Relaxed structures: amorphous SiO2/HfO2 with an oxide layer of 75% Tb and 25% Te

Each slab has the added oxide between SiO2 below and HfO2 above. Learned potentials melted, quenched and relaxed it. DFT then relaxed only its middle, for up to 12 steps.

A slab (Hf24O109Si24Tb6Te2), relaxed in r2SCAN:
165
Lattice="10.5 0 0 0 10.5 0 0 0 30" pbc="T T F"
O 6.931 1.698 5.454
O 6.355 4.455 5.684
O 7.755 9.486 5.678
O 8.863 3.273 5.803
O 6.727 7.056 5.953
O 9.401 7.14 6.041
Si 7.271 3.165 6.098
Si 6.895 0.259 6.256
O 0.881 2.665 6.291
Si 8.002 7.991 6.34
O 5.298 10.439 6.258
O 4.234 6.1 6.368
Si 5.842 5.8 6.499
O 1.516 6.285 6.507
O 3.029 1.208 6.876
Si 10.006 3.238 6.94
O 3.01 3.944 6.898
Si 10.464 6.344 7.047
Si 2.876 5.554 7.092
Si 2.219 2.569 7.21
O 10.113 4.796 7.386
Si 4.367 0.51 7.461
O 7.133 3.147 7.711
O 7.339 0.576 7.814
O 8.03 8.326 7.925
O 6.109 5.636 8.086
O 9.803 2.257 8.259
O 5.075 1.674 8.364
O 4.183 9.731 8.424
O 10.271 7.116 8.471
Si 6.678 1.872 8.581
O 2.779 5.827 8.692
O 1.797 2.549 8.79
Si 8.895 7.682 9.13
Si 0.355 2.836 9.433
Si 6.269 6.447 9.493
O 5.636 7.933 9.494
O 0.723 4.404 9.739
O 7.881 6.534 9.735
Si 4.534 9.064 9.848
Si 2.213 5.026 9.972
O 7.084 2.053 10.115
O 3.172 8.418 10.449
O 9.194 8.621 10.409
O 3.417 4.038 10.515
O 5.475 5.689 10.673
O 10.446 2.203 10.86
O 5.073 10.123 10.937
O 1.965 6.08 11.163
Si 4.663 4.533 11.463
Si 6.85 2.29 11.709
O 0.868 8.903 11.714
O 5.844 3.542 11.905
O 9.914 4.608 11.943
Si 9.816 8.582 11.909
Si 2.459 8.767 11.858
Si 9.832 3.003 12.152
Si 4.766 0.356 12.415
O 8.276 2.674 12.382
O 2.955 10.183 12.383
O 6.391 0.978 12.497
O 3.995 1.785 12.593
Si 2.531 6.098 12.675
O 9.684 7.141 12.678
O 3.874 5.171 12.781
O 9.138 9.718 12.858
O 2.858 7.642 12.975
Si 10.171 5.657 13.135
Tb 2.128 1.387 13.523
O 0.159 2.605 13.474
O 1.264 5.636 13.583
O 5.007 9.903 13.767
O 9.334 5.177 14.438
Te 7.849 9.925 14.361
O 1.074 10.372 14.829
O 8.392 1.056 14.947
O 3.335 1.088 15.402
Tb 9.372 3.012 15.386
O 9.219 8.969 15.597
Hf 4.501 9.727 15.653
Te 5.962 5.565 15.811
Si 0.351 9.341 15.782
O 3.841 7.883 15.899
O 0.966 7.874 16.048
Tb 9.607 6.459 16.27
O 6.389 9.682 16.263
O 0.732 2.498 16.388
O 6.764 3.974 16.377
O 1.048 5.441 16.632
O 7.201 6.733 16.644
Hf 2.039 1.091 16.865
O 4.395 5.329 16.897
Hf 2.583 6.658 16.93
O 9.156 4.503 17.156
O 0.57 10.101 17.236
O 3.488 10.177 17.536
Tb 7.366 8.753 18.058
O 9.01 2.307 18.329
Tb 0.568 3.959 18.262
O 2.528 2.409 18.442
Hf 7.604 3.708 18.375
O 9.503 7.362 18.431
O 5.678 2.574 18.588
O 2.596 5.238 18.578
O 2.296 7.851 18.647
O 5.447 7.739 18.658
Hf 4.257 4.084 18.989
Hf 0.279 8.977 18.974
O 6.027 5.049 19.098
Hf 4.183 9.25 19.157
O 9.013 9.796 19.223
O 6.052 10.192 19.253
O 1.058 0.123 19.793
O 8.505 4.812 19.76
O 0.592 5.411 20.146
Tb 9.364 1.252 20.152
Hf 5.685 1.409 20.215
Hf 2.283 1.562 20.328
Hf 9.335 6.437 20.294
Hf 2.272 6.459 20.273
Hf 5.684 6.614 20.295
O 3.864 0.238 20.434
O 4.01 5.377 20.576
O 7.51 7.516 20.644
O 7.425 2.32 20.7
O 0.611 2.635 20.703
O 4.053 2.772 20.682
O 0.529 7.917 20.734
O 3.985 7.915 20.776
O 2.267 1.433 22.415
O 5.77 1.434 22.414
O 9.265 1.428 22.412
O 2.261 6.682 22.412
O 5.768 6.685 22.41
O 9.271 6.678 22.41
O 2.268 3.959 22.603
O 5.767 3.96 22.601
O 9.267 3.954 22.606
O 2.267 9.209 22.604
O 5.767 9.21 22.601
O 9.269 9.205 22.603
Hf 0.517 2.84 22.895
Hf 4.017 2.843 22.895
Hf 7.516 2.841 22.896
Hf 0.517 8.088 22.896
Hf 4.016 8.094 22.893
Hf 7.516 8.092 22.891
Hf 2.268 0.176 23.996
Hf 5.768 0.177 23.995
Hf 9.267 0.174 23.995
Hf 2.267 5.426 23.994
Hf 5.767 5.427 23.991
Hf 9.267 5.425 23.995
O 0.515 1.466 24.366
O 4.017 1.468 24.366
O 7.518 1.467 24.37
O 0.518 4.275 24.421
O 4.018 4.277 24.421
O 7.514 4.278 24.421
O 0.514 6.716 24.371
O 4.015 6.718 24.362
O 7.516 6.719 24.362
O 0.518 9.525 24.422
O 4.018 9.526 24.422
O 7.516 9.526 24.418

A slab (Hf24O109Si24Tb6Te2), relaxed in r2SCAN:
165
Lattice="10.5 0 0 0 10.5 0 0 0 30" pbc="T T F"
O 0.493 5.216 5.428
O 2.573 7.153 5.616
O 10.473 7.84 5.871
O 10.097 2.412 6.031
Si 1.056 6.641 6.053
O 5.292 7.533 6.135
O 3.752 9.564 6.168
O 7.954 8.522 6.281
Si 0.107 3.94 6.42
O 7.368 5.939 6.496
Si 3.743 7.962 6.468
O 5.491 1.182 6.634
Si 6.806 7.455 6.751
Si 9.496 8.738 6.823
O 10.063 10.273 6.758
O 2.925 1.389 6.907
Si 4.159 0.345 7.06
Si 9.605 1.288 7.14
O 1.523 3.655 7.124
O 8.011 1.134 7.168
O 6.892 3.44 7.288
O 9.396 4.462 7.358
Si 7.82 4.749 7.521
Si 6.64 1.864 7.565
O 1.114 6.364 7.645
Si 2.595 2.684 7.797
O 3.295 7.754 8.032
O 3.906 3.559 8.117
O 6.683 7.696 8.363
O 9.544 8.254 8.384
O 10.08 1.79 8.634
O 5.128 5.672 8.585
O 4.412 10.347 8.596
Si 2.109 6.927 8.777
O 7.615 5.301 9.039
O 6.284 1.548 9.131
O 2.072 2.208 9.234
Si 4.027 4.717 9.238
Si 6.416 6.373 9.247
O 2.723 5.623 9.524
Si 5.265 0.481 9.828
O 1.216 7.745 9.835
Si 0.585 2.174 9.902
Si 10.11 8.128 9.877
O 0.474 3.751 10.513
O 4.548 4.154 10.657
O 6.099 6.786 10.741
O 9.281 6.938 10.674
O 9.852 9.419 10.7
O 6.084 9.855 10.689
O 4.281 1.165 10.959
O 0.495 1.259 11.18
Si 0.934 4.306 11.956
Si 4.114 4.393 12.192
O 2.509 4.726 12.216
Si 9.225 6.545 12.222
Si 6.227 6.641 12.318
Si 6.487 9.727 12.255
O 10.478 5.538 12.474
Tb 10.254 10.283 12.542
Si 4.311 1.358 12.568
O 7.717 6.049 12.656
O 7.93 10.214 12.72
O 5.03 5.625 12.812
O 6.133 8.207 12.846
O 4.409 2.956 12.933
O 5.572 0.407 13.058
O 0.682 3.178 13.104
O 9.485 7.797 13.296
O 8.293 2.977 13.377
O 3.043 0.861 13.459
O 1.451 9.2 13.683
Si 9.768 2.94 13.954
Tb 7.466 1.237 14.438
O 10.003 1.368 14.409
Si 2.487 10.138 14.463
O 3.674 9.105 14.966
O 10.092 3.998 15.164
Tb 1.984 6.839 15.24
Te 8.819 7.817 15.169
Tb 1.91 2.734 15.293
O 2.744 4.821 15.302
O 8.589 9.653 15.374
O 1.872 0.443 15.697
O 5.746 1.801 15.678
O 0.008 7.791 15.882
O 4.098 6.863 15.967
O 8.276 2.066 16.424
Te 4.754 8.555 16.51
Tb 10.239 0.305 16.696
O 0.463 2.345 16.954
Hf 9.3 3.737 17.049
O 8.088 5.38 17.04
O 2.945 3.042 17.194
Hf 3.602 4.999 17.266
Hf 6.452 2.135 17.426
O 1.968 6.197 17.395
O 3.671 9.184 17.836
O 5.046 6.315 18.221
O 6.184 0.456 18.331
O 5.354 3.76 18.262
O 9.003 0.128 18.47
O 7.895 3.353 18.626
O 1.221 0.485 18.689
Hf 1.63 2.575 18.713
O 10.493 3.973 18.707
Hf 6.937 5.305 18.674
O 10.292 7.334 18.955
O 2.851 4.558 19.279
O 7.101 7.253 19.329
Hf 1.516 6.419 19.375
O 3.232 1.88 19.843
O 3.069 7.624 19.897
Tb 2.873 10.036 19.902
Hf 7.06 0.21 20.081
Hf 10.092 0.202 20.113
Hf 5.044 7.257 20.081
Hf 4.48 3.403 20.205
Hf 9.29 3.497 20.305
O 8.324 5.294 20.268
Hf 8.924 7.3 20.315
O 8.484 1.622 20.539
O 0.493 2.134 20.579
O 5.562 5.331 20.622
O 5.644 9.143 20.619
O 8.489 9.27 20.57
O 5.851 1.987 20.659
O 0.901 9.223 20.701
O 0.535 5.459 20.775
O 4.534 0.231 22.314
O 9.785 0.228 22.31
O 4.534 3.735 22.316
O 9.786 3.729 22.306
O 4.534 7.231 22.317
O 9.783 7.228 22.307
O 1.814 0.228 22.514
O 7.064 0.227 22.5
O 1.815 3.726 22.51
O 7.065 3.727 22.502
O 1.815 7.229 22.512
O 7.061 7.225 22.508
Hf 0.702 1.977 22.796
Hf 5.949 1.977 22.792
Hf 0.702 5.477 22.792
Hf 5.947 5.475 22.799
Hf 0.701 8.977 22.795
Hf 5.949 8.977 22.794
Hf 3.288 0.227 23.902
Hf 8.535 0.225 23.892
Hf 3.287 3.727 23.903
Hf 8.537 3.725 23.891
Hf 3.287 7.228 23.904
Hf 8.538 7.224 23.893
O 2.142 1.978 24.327
O 4.584 1.981 24.268
O 7.391 1.975 24.315
O 9.833 1.98 24.266
O 2.141 5.478 24.323
O 4.584 5.478 24.278
O 7.392 5.473 24.321
O 9.833 5.475 24.263
O 2.143 8.978 24.326
O 4.586 8.98 24.273
O 7.393 8.978 24.316
O 9.834 8.974 24.266

A slab (Hf24O109Si24Tb6Te2), relaxed in r2SCAN:
165
Lattice="10.5 0 0 0 10.5 0 0 0 29" pbc="T T F"
O 1.396 0.926 5.024
O 4.021 1.155 5.066
O 2.792 8.955 5.071
O 6.609 2.054 5.22
O 0.823 3.657 5.33
Si 2.76 0.124 5.484
O 9.337 1.757 5.472
O 4.261 6.503 5.521
O 4.731 3.863 5.595
Si 0.438 2.083 5.714
Si 5.057 2.26 5.752
O 1.676 6.366 5.919
Si 2.963 7.455 5.902
O 9.622 5.495 6.131
Si 7.914 2.068 6.225
Si 0.707 5.04 6.268
Si 5.08 5.308 6.319
O 6.716 5.609 6.332
O 8.079 3.522 6.929
Si 8.201 5.135 6.901
O 2.84 0.066 7.104
O 0.707 1.94 7.296
O 7.493 1.018 7.415
O 5.08 1.998 7.365
O 3.342 8.028 7.379
O 5.368 9.921 7.679
O 1.086 4.467 7.78
O 4.499 5.243 7.849
Si 3.788 9.513 7.872
Si 6.01 0.874 8.094
O 8.447 5.785 8.358
Si 0.792 3.009 8.499
O 9.941 2.712 9.359
Si 4.832 4.828 9.434
O 3.225 9.579 9.391
O 1.914 2.985 9.63
O 6.448 4.705 9.612
O 6.145 1.122 9.671
Si 7.63 5.779 9.711
O 0.782 0.44 9.789
O 4.33 3.404 9.991
O 6.988 7.245 9.957
O 8.676 0.632 10.33
Si 2.23 10.434 10.341
Si 10.086 1.435 10.389
O 4.289 5.928 10.525
Si 7.153 0.617 10.836
Si 3.048 2.753 10.755
O 3.155 1.133 10.882
O 8.726 5.498 10.87
O 6.754 9.59 11.111
O 0.338 7.14 11.439
Si 6.885 8.044 11.356
O 1.821 9.442 11.566
O 10.409 1.86 11.884
Si 9.392 6.528 11.913
Si 4.373 6.471 12.066
O 5.564 7.594 12.149
O 8.309 7.74 12.148
O 6.949 1.385 12.24
O 2.77 3.312 12.231
Si 1.53 7.974 12.175
O 2.965 7.285 12.339
O 4.645 5.52 13.309
O 9.606 5.727 13.289
Tb 0.794 2.952 13.542
O 4.943 0.242 13.639
Si 6.411 0.832 13.697
O 0.994 8.383 13.694
Te 9.991 9.725 13.758
O 1.718 4.875 14.152
Tb 3.871 3.74 14.301
O 7.519 10.291 14.338
O 0.536 0.583 14.396
Tb 3.592 9.295 14.508
O 6.318 2.231 14.598
O 8.186 4.119 14.722
Si 8.821 5.613 14.713
O 2.55 2.136 14.804
O 7.643 6.714 14.793
O 2.946 7.302 15.386
O 5.501 8.458 15.365
O 9.545 9.019 15.448
Si 7.014 3.347 15.547
Hf 7.459 8.522 15.537
O 10.473 2.728 15.688
O 9.964 5.748 15.84
Hf 1.583 5.938 15.754
O 5.811 4.377 15.914
Tb 4.811 6.455 16.082
Hf 1.425 1.379 16.193
O 2.683 10.137 16.225
O 3.141 4.743 16.26
O 7.571 2.88 16.997
Tb 9.809 3.945 17.449
O 7.907 7.962 17.396
O 1.503 2.691 17.781
O 1.165 8.003 17.797
O 0.955 0.223 17.948
O 1.174 5.347 17.857
O 4.373 8.054 17.873
O 7.952 0.141 18.015
O 4.529 2.912 18.026
O 7.944 5.243 17.982
Tb 9.755 9.247 17.982
O 4.683 5.484 18.124
O 4.494 0.126 18.179
Hf 2.694 9.331 18.195
Hf 2.898 4.114 18.311
Hf 6.261 4.088 18.274
Te 6.137 9.446 18.305
O 9.715 2.54 19.19
Hf 8.113 6.54 19.491
Hf 0.978 6.701 19.463
Hf 8.156 1.364 19.564
Hf 1.034 1.504 19.552
Hf 4.504 1.573 19.573
O 6.462 2.565 19.608
Hf 4.467 6.831 19.605
O 9.71 7.802 19.566
O 6.322 7.919 19.602
O 2.725 7.892 19.799
O 2.678 0.1 19.922
O 2.784 2.666 19.888
O 6.258 0.031 19.978
O 9.815 0.11 20.02
O 6.32 5.328 20.012
O 9.809 5.349 19.965
O 2.81 5.365 19.952
O 1.035 1.221 21.646
O 4.545 1.221 21.648
O 8.035 1.222 21.649
O 1.04 6.472 21.646
O 4.543 6.47 21.647
O 8.037 6.472 21.647
O 1.04 3.941 21.835
O 4.542 3.94 21.837
O 8.044 3.942 21.839
O 1.035 9.192 21.849
O 4.539 9.192 21.846
O 8.034 9.191 21.848
Hf 2.791 5.055 22.124
Hf 6.292 5.058 22.124
Hf 9.791 5.056 22.125
Hf 2.787 10.303 22.13
Hf 6.287 10.308 22.136
Hf 9.784 10.304 22.133
Hf 1.038 2.469 23.229
Hf 4.539 2.469 23.231
Hf 8.039 2.47 23.233
Hf 1.036 7.715 23.235
Hf 4.538 7.716 23.235
Hf 8.034 7.716 23.236
O 2.788 1.169 23.602
O 6.288 1.173 23.612
O 9.785 1.17 23.605
O 2.788 3.611 23.649
O 2.787 6.416 23.602
O 6.288 6.418 23.606
O 9.788 6.418 23.604
O 6.29 3.616 23.65
O 9.792 3.614 23.655
O 2.787 8.859 23.658
O 6.285 8.863 23.664
O 9.783 8.86 23.66

A slab (Hf24O109Si24Tb6Te2), relaxed in r2SCAN:
165
Lattice="10.5 0 0 0 10.5 0 0 0 30" pbc="T T F"
O 1.267 0.123 5.493
O 0.49 7.967 5.598
O 6.557 0.323 5.688
O 2.345 2.781 5.665
O 9.202 10.196 5.734
O 3.813 0.568 5.805
O 9.549 5.747 5.986
Si 2.338 1.19 6.123
O 5.148 8.707 6.094
Si 0.176 9.542 6.065
O 1.743 5.409 6.15
O 7.135 4.186 6.311
O 4.388 4.452 6.378
Si 0.481 6.482 6.383
O 7.004 6.656 6.407
Si 5.132 10.328 6.351
Si 2.765 4.144 6.52
Si 7.849 10.387 6.619
Si 8.097 5.47 6.687
Si 6.256 7.944 7.026
Si 5.749 4.013 7.202
O 7.51 8.94 7.289
O 1.971 1.234 7.706
O 0.181 9.492 7.68
O 5.652 2.505 7.756
O 7.8 0.941 7.88
O 5.297 0.058 7.976
O 0.517 6.892 7.958
O 2.685 3.723 8.091
O 8.501 5.274 8.262
O 5.387 7.601 8.356
Si 6.307 1.23 8.527
O 5.978 4.854 8.592
Si 0.326 8.301 8.748
Si 2.272 2.344 8.836
Si 7.369 5.171 9.406
O 9.524 8.224 9.706
O 1.621 8.555 9.696
O 1.059 2.916 9.793
O 3.26 1.628 9.89
Si 5.571 7.327 9.935
O 6.339 1.409 10.119
O 6.988 6.536 10.173
O 8.11 4.241 10.511
O 4.4 6.365 10.516
O 5.767 8.734 10.699
Si 1.323 3.574 11.265
O 2.252 4.911 11.267
Si 9.443 7.904 11.303
Si 1.754 8.736 11.307
Si 3 1.186 11.447
O 9.583 6.296 11.499
O 2.358 10.21 11.607
Si 6.039 1.315 11.719
Si 9.046 4.806 11.723
Si 3.377 6.045 11.738
O 10.366 3.864 11.946
O 2.622 7.511 11.93
O 8.112 8.435 11.974
O 0.267 8.601 11.962
O 4.467 1.207 12.065
O 2.05 2.36 12.115
Si 6.561 8.912 12.137
O 6.707 0.016 12.377
O 6.564 2.645 12.458
O 8.066 4.749 13.036
O 4.07 5.519 13.103
O 5.76 8.076 13.212
Si 7.451 3.303 13.643
O 8.676 2.373 14.018
Tb 6.295 6.307 14.326
Te 1.916 7.127 14.695
O 3.759 1.908 14.793
Hf 0.01 2.485 14.805
O 6.532 3.9 14.822
O 1.304 4.016 14.897
Tb 3.505 4.084 14.923
O 0.8 0.826 14.996
O 0.039 6.916 14.952
O 7.92 7.548 14.983
O 2.223 8.823 15.219
Te 4.859 0.583 15.49
Si 9.246 7.539 15.847
O 5.057 5.559 15.981
O 2.343 6.173 16.305
O 6.028 1.734 16.363
O 9.733 8.857 16.644
O 10.014 2.948 16.652
O 9.117 6.215 16.827
Tb 1.223 10.191 16.766
Hf 6.008 3.782 16.927
Tb 0.483 4.937 16.887
O 3.769 10.427 16.91
O 3.947 3.575 17.099
O 7.783 3.946 17.902
O 10.267 0.733 18.245
Tb 3.784 5.92 18.173
O 5.98 5.442 18.421
O 1.905 8.6 18.373
O 2.233 0.995 18.544
Hf 9.104 2.467 18.487
O 1.949 4.285 18.46
O 7.348 7.79 18.471
O 7.756 1.016 18.638
Hf 8.29 6.003 18.669
Tb 8.806 9.51 18.703
O 5.607 2.74 18.824
Hf 3.506 2.687 18.955
O 9.892 4.668 18.956
Hf 3.61 9.796 18.98
O 5.628 9.754 18.993
O 9.798 7.287 19.319
O 4.285 7.72 19.441
O 4.109 4.445 19.941
O 4.282 1.043 19.974
Hf 6.299 0.961 20.048
Hf 6.168 8.046 20.04
Hf 0.868 0.853 20.107
Hf 0.962 8.021 20.101
O 10.184 2.514 20.186
Hf 0.926 4.315 20.203
Hf 6.057 4.308 20.157
O 10.27 9.687 20.341
O 2.16 2.674 20.63
O 7.25 6.085 20.57
O 1.786 6.168 20.565
O 7.302 2.733 20.685
O 2.326 9.71 20.66
O 7.362 9.655 20.674
O 0.914 0.923 22.296
O 6.161 0.928 22.302
O 0.906 4.426 22.3
O 6.158 4.422 22.287
O 0.908 7.917 22.302
O 6.161 7.918 22.295
O 3.439 0.921 22.495
O 8.687 0.925 22.49
O 3.432 4.422 22.488
O 8.685 4.425 22.499
O 3.436 7.92 22.49
O 8.686 7.926 22.503
Hf 2.322 2.671 22.779
Hf 7.571 2.675 22.78
Hf 2.318 6.172 22.784
Hf 7.573 6.174 22.78
Hf 2.323 9.671 22.781
Hf 7.574 9.675 22.786
Hf 4.907 0.922 23.884
Hf 10.158 0.924 23.879
Hf 4.908 4.421 23.872
Hf 10.156 4.423 23.887
Hf 4.907 7.919 23.877
Hf 10.159 7.923 23.889
O 6.2 6.168 24.248
O 0.951 2.675 24.252
O 3.76 2.673 24.305
O 6.201 2.679 24.252
O 9.009 2.672 24.309
O 0.95 6.174 24.262
O 3.76 6.172 24.304
O 9.008 6.175 24.314
O 0.952 9.674 24.252
O 3.76 9.67 24.308
O 6.2 9.671 24.253
O 9.012 9.68 24.314

A slab (Hf24O109Si24Tb6Te2), relaxed in r2SCAN:
165
Lattice="10.5 0 0 0 10.5 0 0 0 29" pbc="T T F"
O 7.506 3.908 5.045
O 5.923 6.235 5.235
O 10.264 2.8 5.323
Si 8.931 3.667 5.831
Si 6.281 4.722 5.806
O 4.933 3.802 5.878
O 3.517 6.931 5.864
O 5.306 8.948 5.877
O 1.143 0.468 5.953
O 2.437 2.69 5.959
O 9.44 5.187 6.141
Si 5.055 7.336 6.101
O 4.754 1.205 6.171
Si 0.943 2.064 6.238
O 1.452 8.335 6.359
Si 3.985 2.627 6.508
O 1.377 5.684 6.684
Si 4.836 10.209 6.835
Si 2.263 7.018 6.867
Si 1.723 9.815 6.938
O 8.547 2.899 7.214
O 6.855 5.044 7.296
O 3.308 9.922 7.263
Si 10.419 5.594 7.362
O 5.298 7.05 7.688
O 0.447 2.175 7.808
O 3.798 2.827 8.112
O 10.167 6.987 8.139
O 5.816 10.239 8.141
Si 6.586 6.3 8.28
O 7.691 7.498 8.345
Si 9.658 3 8.393
O 2.628 7.058 8.447
O 1.031 9.946 8.359
O 10.247 4.505 8.545
Si 9.066 7.49 9.205
Si 5.862 0.222 9.711
Si 3.783 2.531 9.676
O 6.309 5.673 9.726
O 9.473 8.973 9.69
O 9.172 2.6 9.833
Si 0.478 9.567 9.788
O 4.596 1.186 9.968
O 7.195 1.054 10.07
Si 2.285 7.125 10.053
O 2.286 2.37 10.274
O 4.435 3.826 10.371
O 1.543 8.522 10.394
O 9.103 6.503 10.484
O 0.374 0.433 10.616
O 1.264 6.017 10.741
Si 7.965 2.251 10.835
Si 5.806 4.576 10.786
O 3.696 6.955 10.815
O 5.795 9.531 10.809
O 6.959 3.5 11.059
Si 1.549 1.318 11.27
Si 10.306 6.226 11.573
O 2.621 0.334 11.89
O 5.391 5.364 12.132
O 8.614 1.915 12.25
Si 4.338 6.632 12.28
O 0.797 2.255 12.362
O 10.152 4.844 12.388
Si 5.733 9.349 12.43
O 10.362 7.414 12.652
O 5.297 7.836 12.704
Tb 1.834 4.348 13.109
Si 9.929 1.741 13.208
O 4.693 10.354 13.201
O 3.208 6.144 13.317
O 7.08 9.726 13.258
Si 3.014 10.279 13.376
O 2.61 8.74 13.533
O 9.984 0.236 13.667
Tb 9.196 8.759 13.938
O 3.61 3.288 13.953
O 6.172 2.28 14.16
O 9.95 2.809 14.41
O 7.955 6.776 14.427
O 2.366 0.698 14.483
Te 5.265 3.852 14.606
Tb 9.439 5.11 14.586
O 1.113 5.477 14.761
Hf 1.922 7.385 14.826
Hf 6.41 0.433 14.899
O 0.231 8.233 15.444
O 5.445 7.645 15.746
O 4.783 0.237 15.863
O 7.772 8.983 15.906
O 8.321 3.98 16.022
O 7.893 0.998 16.116
Tb 3.006 1.693 16.247
Te 7.146 7.098 16.195
O 4.713 3.36 16.329
Hf 9.331 2.402 16.451
O 2.669 7.921 16.537
O 0.974 2.797 16.685
Tb 4.515 9.004 17.379
Tb 0.855 9.037 17.538
O 9.849 0.388 17.754
O 5.859 5.624 17.821
O 10.204 5.557 17.812
Hf 8.034 9.813 17.797
O 2.601 10.484 17.782
O 6.197 0.118 17.99
O 2.736 5.033 18.141
O 6.705 8.162 18.25
Hf 0.907 4.034 18.296
Hf 4.69 4.085 18.32
O 3.547 2.385 18.449
O 9.448 2.932 18.442
O 9.31 8.316 18.398
O 6.149 3.033 19.138
O 1.213 7.698 19.22
O 4.258 7.731 19.254
Hf 9.829 6.628 19.404
Hf 6.125 6.667 19.475
Hf 2.634 1.027 19.556
Hf 6.135 1.196 19.605
Hf 9.938 1.361 19.586
Hf 2.725 6.501 19.573
O 1.154 2.493 19.662
O 8.036 0.356 19.892
O 7.977 5.901 19.968
O 0.908 10.48 20.048
O 4.436 0.215 20.114
O 4.528 5.246 20.078
O 0.924 5.281 20.098
O 2.723 1.314 21.718
O 6.224 1.318 21.718
O 9.724 1.313 21.719
O 2.722 6.561 21.702
O 6.22 6.565 21.701
O 9.726 6.562 21.705
O 2.723 4.032 21.902
O 6.225 4.036 21.904
O 9.727 4.032 21.9
O 2.722 9.287 21.909
O 6.224 9.29 21.912
O 9.722 9.286 21.909
Hf 0.975 5.148 22.183
Hf 4.473 5.148 22.183
Hf 7.977 5.148 22.181
Hf 0.973 10.4 22.2
Hf 4.473 10.4 22.2
Hf 7.974 10.402 22.202
Hf 2.724 2.563 23.3
Hf 6.225 2.566 23.299
Hf 9.726 2.566 23.299
Hf 2.722 7.807 23.291
Hf 6.223 7.808 23.291
Hf 9.723 7.81 23.292
O 0.977 1.267 23.676
O 4.474 1.266 23.675
O 7.974 1.268 23.677
O 0.973 3.71 23.718
O 4.473 3.709 23.716
O 7.977 3.711 23.714
O 0.976 6.512 23.66
O 4.472 6.511 23.659
O 7.971 6.513 23.655
O 0.971 8.954 23.722
O 4.471 8.952 23.72
O 7.974 8.954 23.724
